Relaxed structures from a DFT study of Mo(NH)Cl3 adsorbed on Mo/N-terminated β-Mo2N(001)

They can include metastable forms and reference structures, such as a clean host or a free molecule. Learned potentials proposed many of the starting structures, and made any amorphous part.

A slab (Cl3HMo73N37), relaxed in rev-vdW-DF2 with the first 72 atoms held:
114
Lattice="12.0037 0 0 -3.0009 9.0027 0 0 0 25" pbc="T T F"
Mo 1.511 1.5 6
Mo 7.512 1.5 6
Mo -1.49 4.501 6
Mo 4.511 4.501 6
Mo 1.51 7.502 6
Mo 7.512 7.502 6
N 0.01 0 6.094
N 6.012 0 6.094
N 3.011 3.001 6.094
N 9.013 3.001 6.094
N 0.01 6.002 6.094
N 6.012 6.002 6.094
Mo 4.511 1.5 6.188
Mo 10.513 1.5 6.188
Mo 1.511 4.501 6.188
Mo 7.512 4.501 6.188
Mo -1.49 7.502 6.188
Mo 4.511 7.502 6.188
Mo 3.011 0 7.997
Mo 9.013 0 7.997
Mo 0.01 3.001 7.997
Mo 6.012 3.001 7.997
Mo 3.011 6.002 7.997
Mo 9.013 6.002 7.997
N 1.511 1.5 8.091
N 7.512 1.5 8.091
N -1.49 4.501 8.091
N 4.511 4.501 8.091
N 1.51 7.502 8.091
N 7.512 7.502 8.091
Mo 0.01 0 8.185
Mo 6.012 0 8.185
Mo 3.011 3.001 8.185
Mo 9.013 3.001 8.185
Mo 0.01 6.002 8.185
Mo 6.012 6.002 8.185
Mo 4.511 1.5 9.993
Mo 10.513 1.5 9.993
Mo 1.511 4.501 9.993
Mo 7.512 4.501 9.993
Mo -1.49 7.502 9.993
Mo 4.511 7.502 9.993
N 3.011 0 10.088
N 9.013 0 10.088
N 0.01 3.001 10.088
N 6.012 3.001 10.088
N 3.011 6.002 10.088
N 9.013 6.002 10.088
Mo 1.511 1.5 10.182
Mo 7.512 1.5 10.182
Mo -1.49 4.501 10.182
Mo 4.511 4.501 10.182
Mo 1.51 7.502 10.182
Mo 7.512 7.502 10.182
Mo 0.01 0 11.99
Mo 6.012 0 11.99
Mo 3.011 3.001 11.99
Mo 9.013 3.001 11.99
Mo 0.01 6.002 11.99
Mo 6.012 6.002 11.99
N 4.511 1.5 12.084
N 10.513 1.5 12.084
N 1.511 4.501 12.084
N 7.512 4.501 12.084
N -1.49 7.502 12.084
N 4.511 7.502 12.084
Mo 3.011 0 12.178
Mo 9.013 0 12.178
Mo 0.01 3.001 12.178
Mo 6.012 3.001 12.178
Mo 3.011 6.002 12.178
Mo 9.013 6.002 12.178
N 6.008 0.007 14.043
N 9.025 2.989 14.047
N 6.019 5.999 14.043
Mo 7.49 1.498 14.118
N 3 3.015 14.053
N 0.013 6.002 14.056
Mo 7.515 7.48 14.116
N -2.986 9 14.052
Mo 1.503 1.503 14.159
Mo 10.556 1.533 14.245
Mo -1.481 4.493 14.158
Mo 4.51 4.534 14.152
Mo 7.509 4.477 14.25
Mo 1.535 7.508 14.152
Mo 4.501 7.491 14.24
Mo 4.513 1.523 14.253
Mo 1.485 4.483 14.255
Mo -1.494 7.495 14.263
Mo 0.04 0.019 16.046
Mo 0.006 2.994 15.973
Mo 2.996 2.966 16.042
Mo 6.01 3 15.962
Mo 9.031 3.028 16.036
Mo -0.031 5.986 16.049
Mo 9.026 6.001 15.968
Mo -0.009 8.996 15.969
Mo 3.024 6.024 16.096
Mo 5.952 6.033 16.114
Mo 3.053 8.952 16.116
Mo 5.993 8.976 16.111
N 7.5 1.558 16.224
N 1.439 7.514 16.244
N 7.582 7.47 16.214
N 4.5 4.446 16.251
N 1.5 1.51 16.36
N -1.479 4.484 16.358
Mo 4.586 7.576 18.112
N 5.913 8.892 18.124
Cl 5.818 0.186 18.571
Cl 6.191 5.799 18.571
Cl 2.852 5.856 18.566
H 9.426 0.391 18.858

A slab (Cl3HMo73N37), relaxed in rev-vdW-DF2 with the first 72 atoms held:
114
Lattice="12.0037 0 0 -3.0009 9.0027 0 0 0 25" pbc="T T F"
Mo 1.511 1.5 6
Mo 7.512 1.5 6
Mo -1.49 4.501 6
Mo 4.511 4.501 6
Mo 1.51 7.502 6
Mo 7.512 7.502 6
N 0.01 0 6.094
N 6.012 0 6.094
N 3.011 3.001 6.094
N 9.013 3.001 6.094
N 0.01 6.002 6.094
N 6.012 6.002 6.094
Mo 4.511 1.5 6.189
Mo 10.513 1.5 6.189
Mo 1.511 4.501 6.189
Mo 7.512 4.501 6.189
Mo -1.49 7.502 6.189
Mo 4.511 7.502 6.189
Mo 3.011 0 7.997
Mo 9.013 0 7.997
Mo 0.01 3.001 7.997
Mo 6.012 3.001 7.997
Mo 3.011 6.002 7.997
Mo 9.013 6.002 7.997
N 1.511 1.5 8.091
N 7.512 1.5 8.091
N -1.49 4.501 8.091
N 4.511 4.501 8.091
N 1.51 7.502 8.091
N 7.512 7.502 8.091
Mo 0.01 0 8.185
Mo 6.012 0 8.185
Mo 3.011 3.001 8.185
Mo 9.013 3.001 8.185
Mo 0.01 6.002 8.185
Mo 6.012 6.002 8.185
Mo 4.511 1.5 9.993
Mo 10.513 1.5 9.993
Mo 1.511 4.501 9.993
Mo 7.512 4.501 9.993
Mo -1.49 7.502 9.993
Mo 4.511 7.502 9.993
N 3.011 0 10.088
N 9.013 0 10.088
N 0.01 3.001 10.088
N 6.012 3.001 10.088
N 3.011 6.002 10.088
N 9.013 6.002 10.088
Mo 1.511 1.5 10.182
Mo 7.512 1.5 10.182
Mo -1.49 4.501 10.182
Mo 4.511 4.501 10.182
Mo 1.51 7.502 10.182
Mo 7.512 7.502 10.182
Mo 0.01 0 11.99
Mo 6.012 0 11.99
Mo 3.011 3.001 11.99
Mo 9.013 3.001 11.99
Mo 0.01 6.002 11.99
Mo 6.012 6.002 11.99
N 4.511 1.5 12.084
N 10.513 1.5 12.084
N 1.511 4.501 12.084
N 7.512 4.501 12.084
N -1.49 7.502 12.084
N 4.511 7.502 12.084
Mo 3.011 0 12.178
Mo 9.013 0 12.178
Mo 0.01 3.001 12.178
Mo 6.012 3.001 12.178
Mo 3.011 6.002 12.178
Mo 9.013 6.002 12.178
N 6.005 0.009 14.049
N 2.997 3.012 14.047
N 9.025 2.99 14.05
N 6.012 6.001 14.037
N -2.988 9.001 14.049
Mo 7.508 1.473 14.147
Mo 4.519 4.529 14.142
N 0.011 6.005 14.054
Mo 1.532 7.513 14.147
Mo 7.493 7.492 14.127
Mo 1.506 1.499 14.157
Mo 10.541 1.524 14.248
Mo -1.484 4.498 14.158
Mo 4.507 1.517 14.253
Mo 1.48 4.482 14.25
Mo 7.506 4.484 14.253
Mo -1.487 7.508 14.258
Mo 4.515 7.499 14.253
Mo 0.046 0.02 16.043
Mo 0.006 3.004 15.965
Mo 2.998 2.97 16.035
Mo 6.013 3.008 15.963
Mo 9.011 3.046 16.038
Mo -0.038 5.992 16.047
Mo 9.017 6.006 15.966
Mo -0.004 9.001 15.973
Mo 3.023 6.03 16.077
Mo 3.062 8.961 16.133
Mo 5.996 8.98 16.071
N 7.514 1.558 16.242
N 4.494 4.449 16.249
Mo 5.949 6.046 16.186
N 1.441 7.516 16.238
N 7.574 7.499 16.223
N 1.5 1.516 16.355
N -1.489 4.492 16.359
Mo 4.578 7.453 18.148
N 5.887 6.116 18.202
Cl 9.186 0.212 18.541
Cl 2.793 5.87 18.547
Cl 5.844 0.197 18.591
H 6.34 5.628 18.983
